Relaxed structures from a DFT study of N on O's site in amorphous In-Zn oxide (In:Zn = 1:1)

They can include metastable forms and reference structures, such as a clean host or a free molecule. Learned potentials proposed many of the starting structures, and made any amorphous part.

A periodic cell (In36NO89Zn36, charge +1), relaxed in r2SCAN:
162
Lattice="12.8149 0 0 0 12.8149 0 0 0 12.8149" pbc="T T T"
O 11.172 11.967 0.3
O 1.151 11.645 0.452
O 2.995 9.233 0.567
In 9.75 10.413 0.59
In 5.19 12.608 0.627
O 6.506 1.453 0.859
Zn 4.867 8.92 0.863
O 10.573 3.898 1.22
Zn 11.504 2.085 1.338
N 9.07 3.652 1.34
In 4.713 5.507 1.315
O 0.597 6.21 1.311
O 5.6 10.694 1.289
Zn 7.777 5.12 1.376
O 3.877 3.504 1.506
O 8.33 6.961 1.5
In 10.464 7.137 1.512
In 8.369 0.68 1.575
Zn 12.595 12.444 1.573
O 5.564 7.432 1.84
O 10.858 9.106 1.778
Zn 2.129 10.468 1.767
In 2.273 2.064 2.128
O 8.687 11.545 2.052
O 0.253 1.383 2.242
O 4.123 0.905 2.327
O 10.17 1.224 2.508
In 5.567 2.531 2.48
O 6.282 4.558 2.534
Zn 6.961 10.859 2.621
Zn 1.606 7.209 2.669
O 3.378 6.203 2.941
Zn 7.268 7.791 2.899
In 12.55 4.972 2.974
O 1.157 9.042 2.956
O 12.147 11.467 3.131
O 10.917 6.227 3.247
O 1.389 3.612 3.272
Zn 12.051 9.509 3.29
O 7.482 1.702 3.406
In 9.314 3.001 3.374
O 2.545 11.507 3.413
Zn 4.619 7.505 3.637
Zn 10.541 12.482 3.701
O 7.515 9.452 3.822
O 11.343 3.437 3.999
Zn 4.069 12.623 4.011
Zn 0.034 2.123 4.219
O 5.988 11.871 4.198
O 0.909 6.126 4.31
In 2.748 4.774 4.375
Zn 2.397 9.696 4.363
O 4.605 3.615 4.523
O 8.456 4.53 4.509
O 6.36 6.99 4.501
O 4.166 9.08 4.498
In 6.312 4.909 4.577
In 0.742 12.143 4.561
O 1.71 1.188 4.706
Zn 9.763 6.108 4.724
O 11.809 0.548 5.019
O 11.193 9.717 5.049
O 9.172 12.185 5.094
In 7.322 0.444 5.199
In 9.161 9.846 5.212
In 5.791 10.042 5.33
O 9.181 7.667 5.716
O 1.227 10.461 5.731
O 4.337 0.813 5.76
Zn 11.272 3.617 5.983
Zn 5.069 2.596 6.138
O 7.097 2.336 6.2
O 2.831 5.669 6.282
O 0.27 3.909 6.39
In 0.649 6.009 6.398
Zn 2.463 1.103 6.46
O 10.246 5.212 6.46
In 7.192 7.385 6.502
Zn 12.444 9.549 6.514
O 7.51 9.745 6.527
In 8.458 3.944 6.597
O 6.666 5.219 6.619
In 10.642 0.261 6.73
O 10.092 2.345 6.952
O 4.62 10.652 6.992
O 12.352 7.632 7.131
Zn 2.634 10.489 7.172
O 6.912 12.703 7.239
Zn 3.692 7.214 7.31
Zn 4.881 12.51 7.285
O 5.439 7.986 7.398
In 10.341 7.043 7.574
Zn 0.283 2.476 7.741
O 2.458 8.645 7.74
O 9.855 11.393 7.69
O 2.46 12.394 7.735
O 12.43 0.676 7.802
O 2.272 2.704 7.82
Zn 7.925 11.2 7.879
O 5.13 3.023 8.052
Zn 2.616 4.642 8.071
Zn 5.595 4.954 8.233
O 8.273 6.83 8.231
O 12.737 10.202 8.375
In 6.904 1.786 8.475
O 1.073 5.849 8.535
Zn 5.37 9.562 8.471
O 8.249 3.679 8.626
O 3.944 5.866 8.792
In 1.002 8.086 9.048
O 10.163 8.671 8.992
In 0.776 12.207 9.002
O 5.02 0.536 9.057
In 10.007 2.583 9.186
O 8.78 0.895 9.31
In 3.534 1.942 9.278
In 10.867 10.593 9.29
O 12.061 3.098 9.397
Zn 8.22 8.403 9.372
O 7.241 10.017 9.357
Zn 12.417 5.092 9.452
O 10.674 5.91 9.47
In 8.397 5.431 9.87
O 6.24 5.451 10.05
O 4.667 10.191 10.197
O 1.722 0.999 10.268
Zn 4.802 12.148 10.443
O 11.752 12.23 10.378
O 1.405 10.776 10.582
O 6.761 2.25 10.699
O 3.801 3.364 10.719
In 4.485 6.636 10.717
O 0.037 7.657 10.837
O 2.66 7.762 10.768
Zn 7.747 0.444 10.887
In 10.734 7.66 10.854
Zn 5.652 3.827 10.981
O 9.41 3.832 11.012
O 8.565 7.238 10.972
In 0.601 2.547 11.098
O 0.345 4.658 11.398
In 3.002 9.782 11.394
In 6.558 10.03 11.383
O 10.832 9.741 11.473
O 6.453 12.1 11.615
Zn 10.743 0.489 11.697
O 5.69 8.079 11.886
In 12.572 10.834 11.863
Zn 2.077 0.202 12.12
In 11.111 4.399 12.052
In 1.341 6.501 12.13
O 3.736 12.122 12.059
O 11.677 2.185 12.186
In 7.953 2.921 12.335
O 8.971 0.967 12.35
O 3.424 5.657 12.41
Zn 3.212 3.571 12.484
O 10.842 6.384 12.504
Zn 7.549 7.588 12.584
O 6.481 4.538 12.714
O 8.062 9.502 12.682
O 1.918 2.091 12.803

A periodic cell (In36NO89Zn36, charge +1), relaxed in HSE06:
162
Lattice="12.8149 0 0 0 12.8149 0 0 0 12.8149" pbc="T T T"
O 11.163 11.952 0.304
O 1.135 11.663 0.448
O 3.012 9.276 0.532
In 9.746 10.406 0.589
In 5.203 12.598 0.619
Zn 4.875 8.934 0.848
O 6.508 1.419 0.867
O 10.539 3.891 1.199
N 9.075 3.644 1.331
O 0.63 6.178 1.307
O 5.606 10.706 1.3
Zn 11.499 2.098 1.351
Zn 7.756 5.106 1.368
In 4.679 5.512 1.351
O 3.882 3.511 1.506
O 8.316 6.952 1.481
In 10.437 7.131 1.507
In 8.376 0.684 1.574
Zn 12.588 12.444 1.584
Zn 2.126 10.48 1.748
O 5.537 7.429 1.836
O 10.824 9.091 1.783
O 8.667 11.55 2.017
In 2.273 2.087 2.115
O 0.261 1.393 2.236
O 4.116 0.934 2.334
In 5.577 2.528 2.443
O 10.164 1.224 2.516
O 6.261 4.55 2.536
Zn 6.958 10.874 2.644
Zn 1.595 7.202 2.674
Zn 7.248 7.784 2.884
O 1.158 9.042 2.939
In 12.562 4.971 2.988
O 3.374 6.207 2.973
O 12.148 11.475 3.147
O 10.909 6.201 3.219
O 1.405 3.614 3.285
Zn 12.043 9.517 3.279
O 7.481 1.702 3.403
In 9.304 3.002 3.359
O 2.541 11.514 3.408
Zn 4.629 7.509 3.654
Zn 10.543 12.497 3.731
O 7.519 9.441 3.809
O 11.344 3.431 3.98
Zn 4.062 12.648 4.012
Zn 0.034 2.103 4.212
O 5.991 11.877 4.225
O 0.896 6.117 4.32
Zn 2.403 9.707 4.338
In 2.751 4.777 4.388
O 8.453 4.51 4.507
O 6.368 6.967 4.493
O 4.178 9.095 4.495
O 4.602 3.649 4.555
In 6.318 4.898 4.576
In 0.743 12.131 4.57
O 1.69 1.163 4.736
Zn 9.766 6.097 4.716
O 11.809 0.534 5.045
O 11.173 9.7 5.045
O 9.164 12.178 5.106
In 7.333 0.445 5.204
In 9.148 9.823 5.183
In 5.784 10.052 5.344
O 9.172 7.656 5.712
O 1.23 10.45 5.721
O 4.322 0.822 5.774
Zn 11.256 3.616 5.967
Zn 5.079 2.593 6.143
O 7.107 2.329 6.201
O 2.81 5.674 6.285
O 0.243 3.909 6.41
In 0.642 5.987 6.401
Zn 2.455 1.093 6.484
O 10.23 5.21 6.454
In 7.193 7.373 6.492
Zn 12.445 9.536 6.505
O 7.516 9.754 6.502
In 8.452 3.94 6.594
O 6.676 5.217 6.612
In 10.654 0.27 6.756
O 10.092 2.344 6.957
O 4.615 10.661 6.995
O 12.349 7.61 7.125
Zn 2.621 10.484 7.185
O 6.914 12.713 7.245
Zn 3.695 7.22 7.321
Zn 4.887 12.518 7.289
O 5.444 8.001 7.352
In 10.335 7.037 7.569
O 9.867 11.428 7.732
O 12.432 0.68 7.823
Zn 0.283 2.485 7.77
O 2.278 2.709 7.84
O 2.459 8.643 7.778
O 2.437 12.38 7.752
Zn 7.939 11.202 7.858
O 5.15 3.021 8.061
Zn 2.625 4.654 8.073
Zn 5.613 4.95 8.243
O 8.274 6.839 8.222
O 12.743 10.204 8.37
In 6.907 1.786 8.476
O 1.067 5.837 8.53
Zn 5.379 9.565 8.457
O 8.255 3.699 8.619
O 3.963 5.873 8.798
In 0.989 8.043 9.026
O 10.184 8.668 8.989
In 0.771 12.213 9.014
O 5 0.545 9.063
In 9.996 2.602 9.176
O 8.776 0.929 9.314
In 3.539 1.957 9.289
O 7.235 10.003 9.339
In 10.892 10.581 9.287
O 12.04 3.099 9.415
Zn 8.248 8.407 9.369
Zn 12.411 5.09 9.459
O 10.673 5.92 9.456
In 8.402 5.444 9.856
O 6.25 5.459 10.064
O 4.658 10.185 10.2
O 1.707 1.022 10.274
Zn 4.798 12.143 10.445
O 11.75 12.219 10.384
O 1.406 10.791 10.599
O 6.784 2.253 10.696
O 3.819 3.364 10.723
In 4.49 6.623 10.732
O 0.047 7.608 10.809
O 2.663 7.729 10.789
In 10.751 7.654 10.849
Zn 7.743 0.457 10.896
Zn 5.671 3.82 10.987
O 9.418 3.853 11.004
O 8.591 7.23 10.961
In 0.581 2.544 11.11
O 0.332 4.646 11.406
In 2.987 9.75 11.357
In 6.561 10.03 11.354
O 10.872 9.724 11.47
O 6.457 12.082 11.597
Zn 10.746 0.488 11.713
O 5.699 8.088 11.87
In 12.572 10.852 11.864
Zn 2.077 0.216 12.122
In 11.105 4.407 12.054
In 1.339 6.48 12.127
O 3.751 12.188 12.065
O 11.673 2.187 12.196
In 7.981 2.928 12.321
O 8.97 0.976 12.356
O 3.438 5.658 12.423
Zn 3.214 3.577 12.48
O 10.864 6.391 12.51
Zn 7.562 7.603 12.559
O 8.083 9.514 12.628
O 6.504 4.492 12.714
O 1.908 2.115 12.805

A periodic cell (In36NO89Zn36, net moment 1 μB), relaxed in r2SCAN:
162
Lattice="12.8149 0 0 0 12.8149 0 0 0 12.8149" pbc="T T T"
O 11.173 11.941 0.325
O 1.152 11.598 0.441
O 3.002 9.234 0.574
In 9.691 10.458 0.648
In 5.208 12.616 0.594
O 6.444 1.498 0.752
Zn 4.878 8.949 0.874
Zn 11.753 1.982 1.335
N 8.631 3.478 1.291
Zn 7.632 5.124 1.259
In 4.659 5.517 1.271
O 0.652 6.352 1.291
O 5.595 10.716 1.295
O 3.858 3.492 1.471
O 11.435 3.903 1.464
O 8.284 6.92 1.467
In 10.416 7.144 1.545
In 8.376 0.909 1.64
Zn 12.611 12.343 1.598
O 5.548 7.441 1.824
Zn 2.155 10.47 1.782
O 10.742 9.109 1.881
O 8.633 11.701 2.007
In 2.316 2.038 2.12
O 4.121 0.874 2.31
O 0.389 1.22 2.348
In 5.553 2.523 2.447
O 10.235 1.383 2.514
O 6.211 4.584 2.496
Zn 6.967 10.942 2.633
Zn 1.641 7.268 2.689
In 12.665 4.965 2.841
O 3.371 6.213 2.93
Zn 7.263 7.807 2.866
In 9.819 3.485 3.043
O 1.137 9.086 2.978
O 10.754 5.964 3.156
O 12.076 11.477 3.182
O 1.485 3.587 3.279
Zn 12.033 9.528 3.319
O 7.25 1.596 3.374
O 2.544 11.507 3.426
Zn 4.646 7.474 3.635
Zn 10.533 12.644 3.706
O 7.54 9.469 3.77
Zn 4.079 12.625 4.011
O 11.559 3.505 4.165
O 5.954 11.817 4.228
Zn 0.143 2.163 4.301
O 0.893 6.132 4.284
O 8.536 4.474 4.446
In 2.783 4.785 4.381
Zn 2.396 9.711 4.39
O 4.632 3.648 4.539
In 6.405 4.869 4.527
O 6.395 6.971 4.475
O 4.144 9.032 4.511
In 0.729 12.162 4.554
O 1.743 1.164 4.79
Zn 9.774 6.128 4.753
O 11.827 0.578 5.057
O 11.19 9.674 5.079
O 9.174 12.201 5.082
In 7.305 0.453 5.157
In 9.161 9.869 5.176
In 5.776 10 5.328
O 9.196 7.681 5.715
O 1.222 10.485 5.746
O 4.356 0.813 5.767
Zn 5.07 2.608 6.129
Zn 11.314 3.622 6.085
O 7.103 2.327 6.216
O 2.811 5.681 6.285
In 0.64 6.003 6.392
Zn 2.493 1.071 6.521
O 0.314 3.918 6.495
O 10.254 5.222 6.475
In 7.207 7.367 6.48
Zn 12.45 9.553 6.529
O 7.514 9.733 6.499
In 8.507 3.889 6.55
O 6.722 5.2 6.577
In 10.639 0.266 6.743
O 10.118 2.344 7.011
O 4.612 10.639 6.989
O 12.356 7.629 7.131
Zn 2.627 10.492 7.193
O 6.931 12.693 7.213
Zn 3.683 7.217 7.291
O 5.438 7.987 7.344
Zn 4.921 12.491 7.257
In 10.345 7.051 7.586
O 2.45 8.643 7.737
O 9.852 11.391 7.694
O 12.422 0.655 7.841
Zn 0.297 2.444 7.788
O 2.28 2.688 7.843
O 2.465 12.374 7.794
Zn 7.923 11.184 7.85
O 5.126 3.033 8.044
Zn 2.588 4.639 8.088
Zn 5.61 4.965 8.174
O 8.269 6.844 8.224
In 6.907 1.79 8.435
O 12.728 10.186 8.391
Zn 5.359 9.541 8.458
O 8.28 3.693 8.615
O 1.056 5.856 8.566
O 3.95 5.865 8.767
O 5.02 0.518 9.027
O 10.16 8.667 9.019
In 0.762 12.188 9.032
In 0.998 8.073 9.052
In 10.005 2.595 9.239
O 8.764 0.909 9.312
In 3.534 1.909 9.282
O 7.228 10.011 9.338
In 10.854 10.581 9.296
O 12.057 3.095 9.411
Zn 8.214 8.401 9.369
Zn 12.399 5.095 9.513
O 10.656 5.919 9.466
In 8.419 5.43 9.861
O 6.25 5.472 9.986
O 4.649 10.175 10.179
O 1.698 0.989 10.282
Zn 4.774 12.131 10.41
O 11.714 12.193 10.402
O 6.652 2.248 10.61
O 1.381 10.755 10.593
O 3.72 3.38 10.681
In 4.476 6.642 10.697
O 2.651 7.777 10.746
O 0.016 7.662 10.845
Zn 7.742 0.408 10.862
Zn 5.567 3.872 10.879
In 10.716 7.631 10.89
O 8.547 7.241 10.969
In 0.57 2.551 11.098
O 9.4 3.84 11.092
O 0.294 4.655 11.432
In 2.993 9.785 11.402
In 6.548 10.023 11.366
O 10.798 9.704 11.534
O 6.428 12.086 11.567
Zn 10.686 0.454 11.728
O 5.673 8.083 11.868
In 12.543 10.792 11.872
O 3.724 12.121 12.041
Zn 2.055 0.192 12.128
In 1.33 6.51 12.116
O 11.655 2.115 12.181
In 7.782 2.885 12.232
O 8.918 0.964 12.333
In 11.093 4.325 12.27
O 3.375 5.659 12.369
Zn 3.181 3.562 12.464
O 10.776 6.345 12.548
O 6.289 4.621 12.634
Zn 7.525 7.594 12.571
O 8.033 9.509 12.7
O 1.875 2.082 12.806

A periodic cell (In36NO89Zn36, net moment 1 μB), relaxed in HSE06:
162
Lattice="12.8149 0 0 0 12.8149 0 0 0 12.8149" pbc="T T T"
O 11.163 11.931 0.328
O 1.135 11.614 0.438
O 3.021 9.274 0.538
In 5.218 12.61 0.585
In 9.691 10.454 0.65
O 6.448 1.478 0.757
Zn 4.887 8.96 0.86
Zn 11.737 2.005 1.347
N 8.623 3.472 1.309
Zn 7.608 5.126 1.264
In 4.647 5.511 1.29
O 0.688 6.312 1.278
O 5.607 10.729 1.298
O 3.862 3.494 1.471
O 11.412 3.923 1.466
O 8.279 6.919 1.452
In 10.399 7.14 1.541
In 8.371 0.9 1.645
Zn 12.605 12.344 1.609
O 5.53 7.437 1.818
Zn 2.145 10.475 1.762
O 10.732 9.099 1.866
O 8.624 11.7 1.985
In 2.312 2.052 2.106
O 4.109 0.895 2.311
O 0.386 1.236 2.332
In 5.557 2.513 2.423
O 10.219 1.381 2.526
O 6.194 4.567 2.505
Zn 6.966 10.948 2.65
Zn 1.629 7.251 2.689
In 12.66 4.957 2.84
O 3.375 6.21 2.948
Zn 7.248 7.8 2.857
O 1.138 9.076 2.96
In 9.811 3.468 3.051
O 10.778 6.001 3.159
O 12.081 11.481 3.195
O 1.493 3.584 3.284
Zn 12.024 9.53 3.311
O 7.231 1.577 3.371
O 2.538 11.506 3.42
Zn 4.655 7.475 3.643
Zn 10.532 12.647 3.733
O 7.551 9.46 3.757
Zn 4.072 12.639 4.007
O 11.554 3.498 4.152
O 5.952 11.817 4.248
Zn 0.138 2.141 4.284
O 0.884 6.109 4.282
O 8.538 4.457 4.444
In 2.784 4.785 4.38
Zn 2.401 9.714 4.363
In 6.409 4.86 4.527
O 6.403 6.951 4.47
O 4.155 9.037 4.514
O 4.629 3.681 4.573
In 0.728 12.145 4.565
O 1.722 1.136 4.807
Zn 9.777 6.118 4.751
O 11.824 0.559 5.079
O 11.17 9.663 5.075
O 9.162 12.196 5.094
In 7.309 0.45 5.162
In 9.148 9.847 5.156
In 5.766 10.011 5.34
O 9.184 7.671 5.717
O 1.224 10.468 5.735
O 4.341 0.821 5.776
Zn 5.081 2.604 6.133
Zn 11.299 3.622 6.073
O 7.116 2.321 6.221
O 2.791 5.685 6.277
In 0.634 5.984 6.383
Zn 2.484 1.063 6.532
O 0.287 3.92 6.516
O 10.236 5.218 6.474
In 7.207 7.355 6.476
Zn 12.452 9.534 6.52
O 7.513 9.742 6.477
In 8.501 3.888 6.553
O 6.733 5.197 6.571
In 10.65 0.275 6.766
O 10.115 2.343 7.017
O 4.607 10.645 6.993
O 12.349 7.602 7.117
Zn 2.615 10.485 7.199
O 6.924 12.702 7.218
Zn 3.687 7.217 7.3
O 5.445 7.99 7.322
Zn 4.917 12.498 7.262
In 10.338 7.043 7.583
O 9.862 11.426 7.735
Zn 0.294 2.452 7.817
O 2.448 8.636 7.76
Zn 7.936 11.188 7.83
O 2.443 12.361 7.802
O 12.427 0.657 7.854
O 2.285 2.691 7.852
O 5.147 3.032 8.053
Zn 2.595 4.65 8.078
Zn 5.63 4.962 8.186
O 8.27 6.85 8.219
In 6.907 1.789 8.437
Zn 5.372 9.547 8.446
O 12.736 10.185 8.387
O 8.287 3.715 8.616
O 1.052 5.844 8.555
O 3.965 5.867 8.772
O 4.999 0.531 9.034
In 0.995 8.028 9.034
O 10.181 8.664 9.011
In 0.759 12.193 9.038
In 9.99 2.615 9.234
O 8.754 0.945 9.318
In 3.533 1.926 9.288
O 7.225 9.999 9.324
In 10.879 10.571 9.292
O 12.033 3.093 9.43
Zn 8.243 8.406 9.367
Zn 12.395 5.093 9.518
O 10.655 5.926 9.456
In 8.424 5.443 9.857
O 6.258 5.482 10.003
O 4.644 10.173 10.181
O 1.682 1.012 10.281
Zn 4.773 12.13 10.412
O 11.711 12.188 10.405
O 6.678 2.258 10.618
O 1.385 10.779 10.61
O 3.738 3.375 10.686
In 4.483 6.636 10.706
O 0.03 7.605 10.814
O 2.658 7.755 10.756
Zn 7.735 0.434 10.878
Zn 5.583 3.868 10.886
In 10.736 7.629 10.883
O 8.575 7.238 10.961
In 0.548 2.544 11.11
O 9.401 3.863 11.106
In 6.553 10.027 11.34
O 0.289 4.641 11.435
In 2.983 9.763 11.367
O 10.844 9.69 11.521
O 6.433 12.074 11.553
Zn 10.686 0.457 11.746
O 5.686 8.096 11.851
In 12.543 10.817 11.871
O 3.738 12.18 12.044
Zn 2.055 0.201 12.122
In 1.336 6.487 12.11
O 11.646 2.124 12.192
In 7.798 2.895 12.24
O 8.916 0.98 12.345
In 11.095 4.34 12.274
O 3.393 5.662 12.372
Zn 3.181 3.565 12.462
Zn 7.543 7.617 12.55
O 6.296 4.597 12.643
O 10.797 6.359 12.552
O 8.058 9.529 12.648
O 1.866 2.1 12.804

A periodic cell (In36NO89Zn36, charge -1), relaxed in r2SCAN:
162
Lattice="12.8149 0 0 0 12.8149 0 0 0 12.8149" pbc="T T T"
O 1.817 2.115 0.026
O 1.139 11.6 0.445
O 11.178 11.856 0.35
O 2.99 9.271 0.575
In 5.214 12.668 0.601
In 9.663 10.413 0.653
O 6.492 1.54 0.764
N 8.988 3.832 0.926
Zn 4.863 9.001 0.895
Zn 7.547 5.082 1.116
In 4.564 5.575 1.326
O 5.585 10.764 1.311
Zn 11.829 1.933 1.369
O 0.638 6.414 1.364
O 3.84 3.496 1.492
O 11.756 3.838 1.478
O 8.211 6.932 1.462
In 10.32 7.138 1.536
Zn 12.598 12.296 1.617
In 8.342 0.82 1.683
Zn 2.16 10.502 1.789
O 5.465 7.511 1.89
O 10.7 9.088 1.925
In 2.314 2.053 2.14
O 8.623 11.633 2.051
O 4.131 0.886 2.336
O 0.433 1.143 2.417
O 10.194 1.411 2.462
In 5.549 2.535 2.46
O 6.203 4.57 2.461
Zn 1.631 7.308 2.748
Zn 6.928 10.922 2.677
In 9.843 3.586 2.855
In 12.7 4.993 2.887
Zn 7.221 7.807 2.857
O 3.34 6.226 3.01
O 1.127 9.127 3.006
O 10.7 5.893 3.099
O 12.038 11.478 3.217
Zn 12.009 9.529 3.337
O 7.225 1.547 3.379
O 1.506 3.577 3.354
O 2.538 11.537 3.436
Zn 4.615 7.508 3.695
Zn 10.52 12.701 3.706
O 7.506 9.451 3.805
Zn 4.083 12.634 4.04
O 11.512 3.498 4.138
O 0.879 6.154 4.341
O 5.938 11.796 4.274
Zn 0.16 2.223 4.364
O 8.533 4.439 4.392
In 2.792 4.775 4.446
Zn 2.376 9.756 4.418
In 6.416 4.869 4.487
O 6.372 6.965 4.479
In 0.717 12.206 4.544
O 4.641 3.648 4.551
O 4.112 9.063 4.568
Zn 9.755 6.09 4.725
O 1.731 1.181 4.877
O 11.81 0.613 5.05
O 11.186 9.65 5.111
O 9.175 12.195 5.084
In 7.297 0.43 5.182
In 9.154 9.856 5.164
In 5.764 9.986 5.396
O 9.187 7.656 5.682
O 4.353 0.805 5.803
O 1.212 10.537 5.774
Zn 11.288 3.602 6.045
Zn 5.07 2.604 6.138
O 7.089 2.302 6.206
O 2.802 5.672 6.339
O 0.306 3.868 6.449
In 0.62 5.963 6.436
In 8.499 3.857 6.49
O 10.244 5.21 6.458
In 7.201 7.342 6.467
Zn 12.467 9.554 6.549
O 7.536 9.729 6.52
Zn 2.5 1.055 6.588
O 6.712 5.18 6.556
In 10.653 0.241 6.737
O 10.116 2.312 6.988
O 4.604 10.658 7.041
O 12.362 7.622 7.146
Zn 2.616 10.494 7.228
O 6.927 12.687 7.247
Zn 3.694 7.211 7.341
O 5.431 8.024 7.296
Zn 4.918 12.509 7.319
In 10.336 7.062 7.556
O 2.442 8.634 7.743
O 9.855 11.396 7.716
O 12.439 0.63 7.832
Zn 0.314 2.432 7.79
O 2.292 2.702 7.895
Zn 7.928 11.175 7.871
O 2.489 12.37 7.867
O 5.129 3.022 8.054
Zn 2.599 4.649 8.142
Zn 5.629 4.935 8.197
O 8.259 6.845 8.205
O 12.741 10.182 8.409
In 6.911 1.81 8.457
O 8.261 3.656 8.545
Zn 5.352 9.533 8.485
O 1.022 5.812 8.6
O 3.973 5.859 8.811
O 10.135 8.665 9.009
O 5.035 0.559 9.084
In 1.012 8.024 9.071
In 0.766 12.198 9.073
In 10.022 2.567 9.177
O 8.748 0.895 9.32
In 10.863 10.56 9.302
In 3.545 1.96 9.359
O 12.073 3.061 9.379
O 10.648 5.95 9.418
Zn 8.198 8.378 9.386
O 7.213 9.993 9.353
Zn 12.344 5.059 9.575
In 8.441 5.396 9.802
O 6.293 5.418 9.976
O 4.625 10.198 10.187
O 1.665 1.039 10.318
Zn 4.726 12.142 10.435
O 11.734 12.155 10.418
O 1.403 10.758 10.62
O 6.746 2.291 10.703
O 2.651 7.722 10.726
Zn 7.73 0.35 10.839
O 3.844 3.387 10.777
In 4.475 6.53 10.81
O 9.491 3.792 10.91
In 10.698 7.613 10.884
O 0.006 7.711 10.869
O 8.534 7.192 10.967
Zn 5.69 3.889 11.075
In 0.47 2.572 11.154
In 2.984 9.695 11.376
In 6.525 10.021 11.378
O 0.17 4.653 11.465
O 10.78 9.685 11.529
O 6.404 12.081 11.576
Zn 10.713 0.375 11.759
O 5.614 8.114 11.875
In 12.555 10.73 11.883
Zn 2.019 0.22 12.146
O 3.72 12.231 12.071
O 11.587 2.047 12.224
In 8.07 2.758 12.217
In 1.2 6.467 12.16
O 8.919 0.785 12.36
O 3.201 5.651 12.428
Zn 3.103 3.6 12.489
In 10.864 4.295 12.476
Zn 7.44 7.528 12.541
O 6.021 5.125 12.626
O 10.852 6.378 12.562
O 8.015 9.466 12.684

A periodic cell (In36NO89Zn36, charge -1), relaxed in HSE06:
162
Lattice="12.8149 0 0 0 12.8149 0 0 0 12.8149" pbc="T T T"
O 1.801 2.142 0.023
O 1.129 11.622 0.441
O 11.172 11.846 0.357
O 3.012 9.317 0.529
In 5.225 12.668 0.603
In 9.669 10.41 0.662
O 6.495 1.523 0.779
N 8.986 3.855 0.928
Zn 4.872 9.011 0.877
Zn 7.525 5.092 1.117
In 4.557 5.571 1.333
O 5.596 10.777 1.314
Zn 11.801 1.952 1.373
O 0.656 6.377 1.364
O 8.207 6.944 1.448
O 3.84 3.5 1.49
O 11.741 3.856 1.476
In 10.305 7.13 1.536
Zn 12.599 12.298 1.631
In 8.331 0.814 1.695
Zn 2.152 10.507 1.767
O 5.445 7.513 1.886
O 10.691 9.074 1.917
O 8.617 11.634 2.035
In 2.307 2.068 2.122
O 4.116 0.908 2.341
O 0.424 1.165 2.397
In 5.548 2.528 2.446
O 10.168 1.419 2.474
O 6.193 4.554 2.469
Zn 6.928 10.927 2.694
In 9.838 3.595 2.849
Zn 1.617 7.289 2.753
In 12.696 4.976 2.893
Zn 7.202 7.803 2.85
O 3.345 6.221 3.019
O 1.13 9.117 2.986
O 10.702 5.903 3.099
O 12.043 11.481 3.229
Zn 12.002 9.531 3.334
O 7.198 1.525 3.383
O 1.516 3.571 3.361
O 2.53 11.534 3.429
Zn 4.623 7.507 3.7
Zn 10.513 12.705 3.727
O 7.52 9.444 3.795
Zn 4.073 12.647 4.037
O 11.508 3.487 4.123
Zn 0.152 2.189 4.334
O 0.869 6.133 4.338
O 5.934 11.794 4.293
O 8.532 4.423 4.389
In 2.798 4.773 4.44
Zn 2.385 9.756 4.39
In 6.422 4.86 4.486
O 6.379 6.946 4.476
O 4.644 3.674 4.576
O 4.125 9.063 4.576
In 0.712 12.18 4.565
Zn 9.75 6.08 4.728
O 1.706 1.146 4.89
O 11.804 0.589 5.068
O 11.168 9.636 5.111
O 9.162 12.188 5.095
In 7.299 0.425 5.188
In 9.144 9.838 5.151
In 5.756 9.997 5.408
O 9.178 7.647 5.688
O 4.338 0.811 5.812
O 1.218 10.511 5.762
Zn 11.275 3.599 6.03
Zn 5.083 2.597 6.14
O 7.102 2.295 6.21
O 2.789 5.671 6.327
In 0.62 5.944 6.428
O 0.279 3.874 6.471
In 8.493 3.854 6.492
O 6.723 5.178 6.548
O 10.226 5.203 6.457
In 7.201 7.331 6.464
Zn 12.472 9.53 6.549
O 7.534 9.738 6.501
Zn 2.491 1.048 6.597
In 10.664 0.25 6.76
O 10.111 2.312 6.996
O 4.599 10.659 7.046
O 12.361 7.59 7.138
Zn 2.602 10.483 7.237
O 6.916 12.693 7.249
Zn 3.706 7.207 7.343
O 5.444 8.021 7.289
Zn 4.91 12.513 7.325
In 10.335 7.051 7.554
O 12.444 0.637 7.838
Zn 0.311 2.444 7.817
O 2.435 8.616 7.756
O 9.858 11.436 7.761
O 2.3 2.697 7.901
Zn 7.936 11.182 7.854
O 2.473 12.357 7.873
O 5.147 3.019 8.061
Zn 2.616 4.648 8.127
Zn 5.651 4.928 8.21
O 8.264 6.851 8.2
O 12.743 10.213 8.392
In 6.911 1.811 8.454
O 8.26 3.676 8.544
Zn 5.368 9.541 8.477
O 1.026 5.783 8.592
O 3.989 5.856 8.813
O 10.161 8.664 9.001
O 5.02 0.572 9.093
In 1.049 7.94 9.071
In 0.76 12.204 9.071
In 10.003 2.588 9.173
O 8.726 0.935 9.328
O 7.213 9.982 9.342
In 10.89 10.552 9.295
In 3.543 1.967 9.367
O 12.047 3.057 9.394
O 10.649 5.956 9.41
Zn 8.231 8.384 9.381
Zn 12.338 5.051 9.581
In 8.445 5.409 9.797
O 6.302 5.426 9.993
O 4.622 10.202 10.194
O 1.644 1.06 10.315
Zn 4.727 12.144 10.445
O 11.728 12.155 10.421
O 1.406 10.777 10.632
O 6.773 2.311 10.733
O 2.674 7.706 10.709
O 3.852 3.382 10.776
In 4.489 6.524 10.818
O 0.031 7.628 10.841
Zn 7.711 0.384 10.861
O 9.496 3.815 10.911
In 10.723 7.61 10.874
O 8.565 7.192 10.957
Zn 5.696 3.886 11.085
In 0.44 2.563 11.162
In 2.97 9.669 11.333
In 6.534 10.028 11.356
O 0.161 4.636 11.469
O 10.841 9.666 11.516
O 6.408 12.069 11.571
Zn 10.706 0.372 11.775
O 5.634 8.126 11.859
In 12.558 10.767 11.88
Zn 2.014 0.242 12.144
O 3.74 12.341 12.074
O 11.57 2.05 12.23
In 8.11 2.767 12.223
In 1.193 6.423 12.17
O 8.914 0.797 12.375
O 3.2 5.659 12.424
Zn 3.105 3.602 12.483
In 10.854 4.317 12.483
Zn 7.469 7.558 12.52
O 5.997 5.128 12.637
O 10.859 6.394 12.567
O 8.049 9.493 12.631
